Relaxed structures from a DFT study of the Σ15 (5-12)[11-2] symmetric tilt grain boundary in fcc Al

They can include metastable forms and reference structures, such as a clean host or a free molecule. Learned potentials proposed many of the starting structures, and made any amorphous part.

One form of the boundary (Al76), relaxed in r2SCAN:
76
Lattice="4.8924 0 0 0 8.9323 0 0 0 28.6632" pbc="T T T"
Al 3.262 6.252 0.2
Al 2.446 0 0.579
Al 1.63 2.68 0.959
Al 0.814 5.36 1.305
Al 0.001 8.026 1.665
Al 4.074 1.806 2.045
Al 3.254 4.496 2.411
Al 2.43 7.118 2.797
Al 1.635 0.9 3.15
Al 0.819 3.61 3.517
Al 4.861 6.199 3.924
Al 4.096 8.904 4.154
Al 3.278 2.771 4.582
Al 2.374 5.302 5.159
Al 1.602 8.003 5.32
Al 0.828 1.902 5.673
Al 4.8 4.427 6.34
Al 4.037 7.143 6.402
Al 3.246 0.944 6.491
Al 0.766 0.111 7.745
Al 2.323 3.479 7.745
Al 1.614 6.313 7.745
Al 3.246 0.944 8.999
Al 4.037 7.143 9.088
Al 4.8 4.427 9.151
Al 0.828 1.902 9.818
Al 1.602 8.003 10.17
Al 2.374 5.302 10.332
Al 3.278 2.771 10.909
Al 4.096 8.904 11.337
Al 4.861 6.199 11.566
Al 0.819 3.61 11.974
Al 1.635 0.9 12.341
Al 2.43 7.118 12.693
Al 3.254 4.496 13.08
Al 4.074 1.806 13.445
Al 0.001 8.026 13.826
Al 0.814 5.36 14.186
Al 1.63 2.68 14.532
Al 2.446 0 14.911
Al 3.262 6.252 15.291
Al 4.079 3.572 15.636
Al 4.891 0.906 15.996
Al 0.819 7.126 16.377
Al 1.638 4.437 16.743
Al 2.463 1.815 17.129
Al 3.258 8.032 17.482
Al 4.073 5.322 17.849
Al 0.031 2.733 18.256
Al 0.797 0.028 18.486
Al 1.614 6.161 18.913
Al 2.518 3.63 19.49
Al 3.291 0.929 19.652
Al 4.065 7.03 20.005
Al 0.856 1.789 20.734
Al 0.093 4.505 20.671
Al 1.647 7.988 20.823
Al 3.278 2.62 22.077
Al 2.569 5.454 22.077
Al 4.126 8.821 22.077
Al 1.647 7.988 23.331
Al 0.856 1.789 23.42
Al 0.093 4.505 23.483
Al 4.065 7.03 24.149
Al 3.291 0.929 24.502
Al 2.518 3.63 24.664
Al 1.614 6.161 25.241
Al 0.797 0.028 25.668
Al 0.031 2.733 25.898
Al 4.073 5.322 26.305
Al 3.258 8.032 26.672
Al 2.463 1.815 27.025
Al 1.638 4.437 27.411
Al 0.819 7.126 27.777
Al 4.891 0.906 28.157
Al 4.079 3.572 28.518

One form of the boundary (Al150), relaxed in r2SCAN:
150
Lattice="9.7849 0 0 4.8924 8.9323 0 0 0 28.0991" pbc="T T T"
Al 5.305 6.68 0.266
Al 10.194 6.695 0.267
Al 4.487 0.463 0.655
Al 9.37 0.464 0.656
Al 8.543 3.148 1.038
Al 3.66 3.154 1.034
Al 7.733 5.778 1.404
Al 12.627 5.785 1.399
Al 6.944 8.471 1.704
Al 11.829 8.491 1.762
Al 6.115 2.268 2.143
Al 11.007 2.271 2.111
Al 5.296 4.876 2.528
Al 10.157 4.904 2.476
Al 4.5 7.552 2.759
Al 9.382 7.574 2.774
Al 3.669 1.416 3.192
Al 8.574 1.416 3.229
Al 2.861 3.995 3.701
Al 7.68 3.961 3.778
Al 11.765 6.624 3.934
Al 6.91 6.66 3.945
Al 1.244 0.47 4.173
Al 6.102 0.539 4.277
Al 10.241 3.254 4.719
Al 5.182 3.079 4.956
Al 4.468 5.793 5.047
Al 9.318 5.818 5.051
Al 13.365 8.426 5.111
Al 8.54 8.555 5.142
Al 9.934 1.305 6.404
Al 7.331 2.024 6.395
Al 2.827 2.19 6.448
Al 6.916 4.913 6.405
Al 11.816 4.979 6.402
Al 6.1 7.667 6.403
Al 10.947 7.714 6.402
Al 13.37 8.421 7.694
Al 8.547 8.54 7.666
Al 4.471 5.789 7.759
Al 9.325 5.811 7.755
Al 5.205 3.084 7.866
Al 10.247 3.251 8.092
Al 6.109 0.535 8.528
Al 1.249 0.465 8.632
Al 11.77 6.62 8.872
Al 6.914 6.656 8.862
Al 7.692 3.962 9.037
Al 2.868 3.991 9.106
Al 3.676 1.412 9.608
Al 8.581 1.412 9.575
Al 4.505 7.548 10.047
Al 9.39 7.57 10.034
Al 5.301 4.873 10.28
Al 10.166 4.901 10.334
Al 6.121 2.263 10.663
Al 11.014 2.266 10.697
Al 11.836 8.488 11.045
Al 6.951 8.468 11.101
Al 7.74 5.775 11.404
Al 12.634 5.782 11.408
Al 3.667 3.149 11.771
Al 8.55 3.144 11.769
Al 9.376 0.461 12.15
Al 4.493 0.46 12.151
Al 5.312 6.676 12.541
Al 10.201 6.692 12.54
Al 6.119 4.016 12.879
Al 11.012 4.021 12.886
Al 6.927 1.345 13.229
Al 2.04 1.343 13.251
Al 7.757 7.584 13.627
Al 12.644 7.585 13.605
Al 3.673 4.907 13.97
Al 8.564 4.912 13.977
Al 4.483 2.237 14.317
Al 9.373 2.253 14.315
Al 5.308 8.468 14.706
Al 10.191 8.469 14.704
Al 6.134 5.784 15.088
Al 11.017 5.779 15.083
Al 2.05 3.148 15.448
Al 6.944 3.154 15.453
Al 2.848 0.441 15.812
Al 7.734 0.461 15.754
Al 3.67 6.661 16.16
Al 8.562 6.664 16.192
Al 4.52 4.028 16.525
Al 9.382 4.057 16.578
Al 5.295 1.358 16.824
Al 10.178 1.38 16.809
Al 11.008 7.516 17.242
Al 6.103 7.516 17.279
Al 11.816 4.937 17.75
Al 6.997 4.971 17.827
Al 2.912 2.308 17.984
Al 7.767 2.272 17.994
Al 13.433 8.462 18.223
Al 8.575 8.393 18.326
Al 4.436 5.678 18.769
Al 9.495 5.853 19.005
Al 5.359 3.114 19.101
Al 10.209 3.14 19.097
Al 6.137 0.377 19.192
Al 1.312 0.507 19.161
Al 7.347 6.908 20.445
Al 3.731 1.218 20.452
Al 8.577 1.266 20.453
Al 2.862 3.954 20.452
Al 7.761 4.019 20.454
Al 11.85 6.742 20.498
Al 4.744 7.627 20.454
Al 6.131 0.393 21.715
Al 1.308 0.511 21.743
Al 5.353 3.121 21.805
Al 10.206 3.143 21.808
Al 9.472 5.849 21.916
Al 4.431 5.681 22.142
Al 8.568 8.397 22.577
Al 13.428 8.467 22.682
Al 2.907 2.313 22.921
Al 7.763 2.276 22.912
Al 6.986 4.97 23.087
Al 11.809 4.941 23.155
Al 6.097 7.52 23.625
Al 11.002 7.52 23.658
Al 5.288 1.363 24.084
Al 10.172 1.384 24.097
Al 9.376 4.06 24.329
Al 4.511 4.032 24.383
Al 3.663 6.666 24.746
Al 8.556 6.669 24.713
Al 2.842 0.445 25.094
Al 7.726 0.465 25.151
Al 2.043 3.151 25.458
Al 6.938 3.157 25.453
Al 6.127 5.789 25.818
Al 11.01 5.783 25.82
Al 5.301 8.472 26.199
Al 10.184 8.472 26.201
Al 4.476 2.241 26.59
Al 9.365 2.256 26.59
Al 3.665 4.911 26.936
Al 8.558 4.916 26.928
Al 7.75 7.588 27.278
Al 12.637 7.589 27.301
Al 2.033 1.347 27.654
Al 6.921 1.348 27.677
Al 6.113 4.021 28.026
Al 11.005 4.026 28.019

One form of the boundary (Al150), relaxed in r2SCAN:
150
Lattice="9.7849 0 0 0 8.9323 0 0 0 28.0861" pbc="T T T"
Al 3.645 7.627 0.09
Al 8.53 7.627 0.11
Al 2.835 1.329 0.463
Al 7.714 1.317 0.476
Al 2.041 4.02 0.763
Al 6.92 4.028 0.832
Al 1.21 6.748 1.174
Al 6.099 6.742 1.204
Al 0.369 0.456 1.543
Al 5.271 0.41 1.593
Al 4.48 3.113 1.843
Al 9.378 3.105 1.819
Al 3.653 5.902 2.25
Al 8.557 5.886 2.281
Al 2.843 8.486 2.755
Al 7.656 8.417 2.857
Al 2.005 2.21 3.005
Al 6.867 2.164 2.999
Al 1.231 4.944 3.228
Al 6.085 5.023 3.339
Al 0.441 7.714 3.765
Al 5.138 7.558 4.045
Al 9.325 1.347 4.105
Al 4.435 1.357 4.111
Al 8.458 3.982 4.17
Al 3.635 4.113 4.204
Al 7.348 6.523 5.427
Al 2.032 0.487 5.458
Al 6.911 0.475 5.467
Al 1.203 3.207 5.463
Al 6.057 3.241 5.458
Al 0.161 5.778 5.468
Al 2.842 6.652 5.656
Al 3.666 4.045 6.728
Al 8.481 3.957 6.75
Al 4.459 1.327 6.813
Al 9.348 1.327 6.819
Al 5.239 7.567 6.947
Al 0.467 7.703 7.179
Al 6.118 5.003 7.577
Al 1.257 4.923 7.694
Al 2.025 2.183 7.919
Al 6.889 2.151 7.927
Al 7.707 8.418 8.104
Al 2.876 8.466 8.169
Al 8.588 5.866 8.638
Al 3.684 5.879 8.652
Al 4.51 3.094 9.091
Al 9.405 3.084 9.105
Al 5.3 0.396 9.341
Al 0.406 0.439 9.391
Al 6.128 6.721 9.717
Al 1.242 6.726 9.755
Al 6.951 4.012 10.094
Al 2.072 4.002 10.157
Al 2.867 1.313 10.467
Al 7.745 1.302 10.454
Al 3.676 7.604 10.828
Al 8.561 7.606 10.817
Al 4.501 4.921 11.207
Al 9.386 4.921 11.2
Al 0.43 2.217 11.608
Al 5.321 2.209 11.583
Al 1.239 8.481 11.941
Al 6.129 8.474 11.933
Al 2.055 5.803 12.316
Al 6.937 5.803 12.28
Al 2.879 3.112 12.69
Al 7.762 3.111 12.654
Al 3.686 0.437 13.035
Al 8.578 0.431 13.028
Al 4.496 6.706 13.39
Al 9.386 6.699 13.363
Al 0.43 3.994 13.766
Al 5.313 3.995 13.76
Al 6.14 1.305 14.133
Al 1.255 1.306 14.153
Al 2.071 7.615 14.519
Al 6.949 7.603 14.506
Al 7.744 4.913 14.806
Al 2.865 4.904 14.875
Al 3.686 2.19 15.247
Al 8.575 2.184 15.217
Al 4.514 8.523 15.636
Al 9.416 8.476 15.587
Al 0.407 5.828 15.862
Al 5.305 5.819 15.886
Al 1.228 3.047 16.324
Al 6.131 3.03 16.294
Al 6.942 0.446 16.798
Al 2.129 0.516 16.9
Al 7.78 6.723 17.048
Al 2.918 6.769 17.042
Al 8.554 3.989 17.271
Al 3.7 3.909 17.382
Al 9.344 1.218 17.808
Al 4.647 1.374 18.088
Al 0.46 7.585 18.148
Al 6.15 4.819 18.247
Al 1.327 4.951 18.213
Al 5.35 7.575 18.155
Al 2.437 2.409 19.47
Al 9.624 3.155 19.511
Al 3.727 5.691 19.501
Al 8.582 5.726 19.506
Al 7.753 8.446 19.501
Al 2.874 8.457 19.511
Al 6.943 2.28 19.699
Al 6.119 4.888 20.771
Al 1.304 4.975 20.793
Al 0.437 7.605 20.862
Al 5.326 7.605 20.856
Al 4.546 1.365 20.99
Al 9.318 1.229 21.222
Al 3.667 3.93 21.62
Al 8.528 4.01 21.737
Al 7.76 6.749 21.962
Al 2.896 6.782 21.97
Al 2.078 0.514 22.147
Al 6.909 0.466 22.212
Al 1.197 3.066 22.681
Al 6.101 3.053 22.696
Al 0.38 5.849 23.148
Al 5.275 5.838 23.134
Al 4.485 8.536 23.384
Al 9.379 8.493 23.434
Al 3.657 2.212 23.76
Al 8.543 2.207 23.798
Al 2.834 4.92 24.137
Al 7.713 4.93 24.2
Al 2.04 7.63 24.497
Al 6.918 7.619 24.51
Al 1.224 1.326 24.86
Al 6.109 1.328 24.871
Al 0.398 4.011 25.243
Al 5.283 4.011 25.25
Al 4.464 6.723 25.626
Al 9.355 6.716 25.651
Al 3.656 0.458 25.976
Al 8.546 0.452 25.984
Al 2.848 3.129 26.323
Al 7.729 3.129 26.359
Al 2.023 5.821 26.697
Al 6.906 5.82 26.733
Al 1.207 8.501 27.071
Al 6.099 8.496 27.078
Al 0.398 2.233 27.406
Al 5.289 2.226 27.433
Al 4.472 4.937 27.803
Al 9.355 4.939 27.809

One form of the boundary (Al76), relaxed in r2SCAN:
76
Lattice="4.8924 0 0 0 8.9323 0 0 0 28.6315" pbc="T T T"
Al 3.552 7.683 0.168
Al 2.741 1.407 0.533
Al 1.94 4.082 0.875
Al 1.112 6.795 1.26
Al 0.295 0.524 1.637
Al 4.384 3.164 1.951
Al 3.562 5.919 2.339
Al 2.743 8.568 2.79
Al 1.909 2.242 3.138
Al 1.132 4.979 3.377
Al 0.295 7.74 3.847
Al 4.367 1.401 4.285
Al 3.54 4.074 4.366
Al 2.681 6.807 4.986
Al 1.995 0.487 5.652
Al 1.195 3.205 5.678
Al 0.185 5.818 5.737
Al 4.5 1.257 7.039
Al 3.644 3.891 6.98
Al 0.635 7.662 7.51
Al 1.298 4.85 7.972
Al 2.059 2.078 8.2
Al 3.013 8.415 8.528
Al 3.761 5.787 8.937
Al 4.574 3.023 9.386
Al 0.508 0.391 9.731
Al 1.328 6.647 10.067
Al 2.147 3.931 10.456
Al 2.946 1.25 10.794
Al 3.76 7.53 11.163
Al 4.581 4.854 11.529
Al 0.506 2.165 11.931
Al 1.326 8.415 12.278
Al 2.135 5.737 12.637
Al 2.957 3.052 13.011
Al 3.775 0.373 13.372
Al 4.585 6.632 13.722
Al 0.509 3.945 14.108
Al 1.341 1.249 14.484
Al 2.152 7.525 14.849
Al 2.952 4.851 15.191
Al 3.78 2.138 15.576
Al 4.598 8.409 15.952
Al 0.509 5.769 16.267
Al 1.33 3.013 16.655
Al 2.149 0.364 17.106
Al 2.984 6.691 17.453
Al 3.761 3.953 17.693
Al 4.597 1.193 18.163
Al 0.526 7.531 18.601
Al 1.353 4.858 18.682
Al 2.212 2.125 19.301
Al 3.697 5.727 19.994
Al 2.898 8.446 19.968
Al 4.708 3.114 20.053
Al 1.248 5.041 21.296
Al 0.392 7.676 21.354
Al 4.257 1.27 21.826
Al 3.594 4.083 22.288
Al 2.833 6.854 22.516
Al 1.879 0.518 22.844
Al 1.131 3.145 23.253
Al 0.318 5.909 23.701
Al 4.385 8.542 24.047
Al 3.565 2.285 24.383
Al 2.746 5.001 24.772
Al 1.946 7.683 25.11
Al 1.133 1.402 25.478
Al 0.311 4.078 25.845
Al 4.386 6.767 26.247
Al 3.567 0.517 26.594
Al 2.757 3.195 26.953
Al 1.936 5.88 27.327
Al 1.117 8.56 27.688
Al 0.308 2.3 28.038
Al 4.384 4.988 28.423

One form of the boundary (Al76), relaxed in r2SCAN:
76
Lattice="4.8924 0 0 0 8.9323 0 0 0 28.5045" pbc="T T T"
Al 4.493 8.035 0.222
Al 3.668 1.794 0.586
Al 2.838 4.474 0.967
Al 2.037 7.136 1.323
Al 1.225 0.896 1.675
Al 0.389 3.596 2.069
Al 4.477 6.233 2.426
Al 3.674 0.003 2.752
Al 2.84 2.697 3.166
Al 2.011 5.345 3.581
Al 1.257 8.016 3.868
Al 0.38 1.814 4.19
Al 4.407 4.494 4.764
Al 3.777 7.173 4.926
Al 2.8 0.833 5.287
Al 1.883 3.539 5.775
Al 1.565 6.314 6.225
Al 0.429 0.079 6.362
Al 4.178 2.523 6.743
Al 4.178 6.989 7.589
Al 0.429 4.545 7.97
Al 1.565 1.848 8.107
Al 1.883 8.005 8.557
Al 2.8 5.299 9.045
Al 3.777 2.707 9.407
Al 4.407 0.028 9.568
Al 0.38 6.28 10.142
Al 1.257 3.55 10.465
Al 2.011 0.878 10.752
Al 2.84 7.163 11.166
Al 3.674 4.469 11.581
Al 4.477 1.767 11.906
Al 0.389 8.062 12.263
Al 1.225 5.362 12.658
Al 2.037 2.669 13.009
Al 2.838 0.007 13.365
Al 3.668 6.26 13.746
Al 4.493 3.569 14.111
Al 0.4 0.897 14.474
Al 1.224 7.139 14.838
Al 2.054 4.459 15.219
Al 2.855 1.797 15.575
Al 3.667 8.037 15.927
Al 4.504 5.337 16.322
Al 0.416 2.699 16.679
Al 1.219 8.929 17.004
Al 2.053 6.235 17.419
Al 2.881 3.588 17.833
Al 3.636 0.916 18.12
Al 4.512 7.118 18.442
Al 0.485 4.438 19.016
Al 1.116 1.759 19.178
Al 2.092 8.099 19.539
Al 3.009 5.393 20.028
Al 3.327 2.618 20.478
Al 4.463 8.853 20.614
Al 0.714 6.409 20.996
Al 0.714 1.943 21.841
Al 4.463 4.387 22.222
Al 3.327 7.085 22.359
Al 3.009 0.927 22.809
Al 2.092 3.633 23.298
Al 1.116 6.225 23.659
Al 0.485 8.904 23.82
Al 4.512 2.652 24.394
Al 3.636 5.383 24.717
Al 2.881 8.054 25.004
Al 2.053 1.769 25.418
Al 1.219 4.463 25.833
Al 0.416 7.166 26.158
Al 4.504 0.871 26.515
Al 3.667 3.57 26.91
Al 2.855 6.263 27.262
Al 2.054 8.925 27.617
Al 1.224 2.672 27.998
Al 0.4 5.363 28.363

The cleaved cell (Al76), relaxed in r2SCAN:
76
Lattice="4.8924 0 0 0 8.9323 0 0 0 41.6632" pbc="T T F"
Al 0.869 8.857 7.033
Al 1.675 6.252 7.368
Al 2.482 3.606 7.699
Al 3.311 0.905 7.896
Al 4.107 7.105 8.366
Al 0.026 4.465 8.697
Al 0.834 1.826 9.072
Al 1.661 8.062 9.531
Al 2.456 5.358 9.903
Al 3.273 2.657 10.205
Al 4.08 8.926 10.556
Al 4.881 6.256 10.948
Al 0.789 3.597 11.309
Al 1.6 0.924 11.668
Al 2.428 7.168 12.061
Al 3.238 4.465 12.413
Al 4.047 1.783 12.752
Al 4.865 8.043 13.137
Al 0.791 5.362 13.514
Al 1.607 2.687 13.866
Al 2.429 0.016 14.245
Al 3.255 6.257 14.612
Al 4.07 3.573 14.959
Al 4.877 0.914 15.308
Al 0.813 7.135 15.682
Al 1.633 4.446 16.065
Al 2.453 1.818 16.444
Al 3.247 8.033 16.789
Al 4.073 5.328 17.159
Al 0.017 2.736 17.55
Al 0.788 0.033 17.783
Al 1.612 6.172 18.221
Al 2.501 3.636 18.775
Al 3.278 0.939 18.949
Al 4.063 7.039 19.304
Al 0.834 1.797 20.029
Al 0.073 4.505 19.959
Al 1.643 8.004 20.122
Al 2.546 5.453 21.314
Al 3.262 2.628 21.363
Al 4.115 8.834 21.372
Al 1.637 7.992 22.63
Al 0.838 1.794 22.719
Al 0.068 4.52 22.771
Al 4.051 7.043 23.453
Al 3.273 0.93 23.805
Al 2.491 3.637 23.968
Al 1.598 6.17 24.538
Al 0.773 0.027 24.964
Al 0.011 2.735 25.186
Al 4.058 5.333 25.588
Al 3.243 8.038 25.97
Al 2.443 1.818 26.313
Al 1.618 4.442 26.685
Al 0.802 7.138 27.062
Al 4.865 0.923 27.428
Al 4.049 3.581 27.788
Al 3.235 6.26 28.141
Al 2.415 0.01 28.522
Al 1.6 2.672 28.911
Al 0.786 5.358 29.252
Al 4.865 8.066 29.607
Al 4.04 1.821 29.999
Al 3.228 4.496 30.354
Al 2.429 7.157 30.719
Al 1.627 0.892 31.108
Al 0.82 3.552 31.459
Al 0.005 6.253 31.765
Al 4.102 0.028 32.135
Al 3.274 2.726 32.583
Al 2.465 5.365 32.967
Al 1.651 8.004 33.299
Al 0.86 1.806 33.762
Al 0.03 4.509 33.963
Al 4.113 7.156 34.306
Al 3.311 0.828 34.63

The cleaved cell (Al76), relaxed in r2SCAN:
76
Lattice="4.8924 0 0 0 8.9323 0 0 0 41.6632" pbc="T T F"
Al 4.113 5.328 6.718
Al 0.024 2.72 7.033
Al 0.834 0.079 7.36
Al 1.667 6.311 7.565
Al 2.455 3.578 8.034
Al 3.267 0.93 8.363
Al 4.071 7.233 8.744
Al 0.011 4.531 9.202
Al 0.808 1.821 9.566
Al 1.621 8.053 9.87
Al 2.426 5.397 10.226
Al 3.225 2.728 10.615
Al 4.021 0.064 10.974
Al 4.843 6.328 11.338
Al 0.775 3.642 11.729
Al 1.582 0.931 12.08
Al 2.396 7.187 12.437
Al 3.213 4.518 12.805
Al 4.02 1.84 13.171
Al 4.838 8.095 13.541
Al 0.779 5.412 13.911
Al 1.602 2.726 14.265
Al 2.408 0.051 14.64
Al 3.23 6.299 14.996
Al 4.05 3.623 15.346
Al 4.857 0.964 15.714
Al 0.788 7.183 16.085
Al 1.611 4.49 16.451
Al 2.428 1.87 16.84
Al 3.224 8.087 17.179
Al 4.043 5.376 17.547
Al 0.002 2.792 17.95
Al 0.76 0.08 18.187
Al 1.583 6.215 18.603
Al 2.486 3.688 19.188
Al 3.255 0.985 19.354
Al 4.034 7.08 19.698
Al 0.819 1.843 20.428
Al 0.065 4.564 20.37
Al 1.619 8.036 20.513
Al 3.248 2.67 21.769
Al 2.529 5.493 21.755
Al 4.106 8.87 21.77
Al 1.633 8.043 23.024
Al 0.833 1.836 23.122
Al 0.071 4.553 23.192
Al 4.054 7.081 23.833
Al 3.278 0.976 24.196
Al 2.496 3.676 24.363
Al 1.612 6.215 24.914
Al 0.794 0.077 25.359
Al 0.025 2.78 25.587
Al 4.079 5.378 25.968
Al 3.263 8.093 26.351
Al 2.457 1.873 26.697
Al 1.633 4.495 27.082
Al 0.82 7.18 27.45
Al 0.001 0.962 27.835
Al 4.081 3.617 28.19
Al 3.271 6.31 28.529
Al 2.454 0.086 28.908
Al 1.628 2.751 29.319
Al 0.824 5.422 29.657
Al 0.035 8.093 30.011
Al 4.096 1.833 30.4
Al 3.297 4.534 30.724
Al 2.495 7.225 31.063
Al 1.693 0.977 31.477
Al 0.846 3.646 31.918
Al 0.063 6.299 32.265
Al 4.189 0.006 32.561
Al 3.309 2.816 32.967
Al 2.514 5.452 33.241
Al 1.782 8.06 33.616
Al 0.841 1.776 34.06
Al 3.294 0.979 34.946
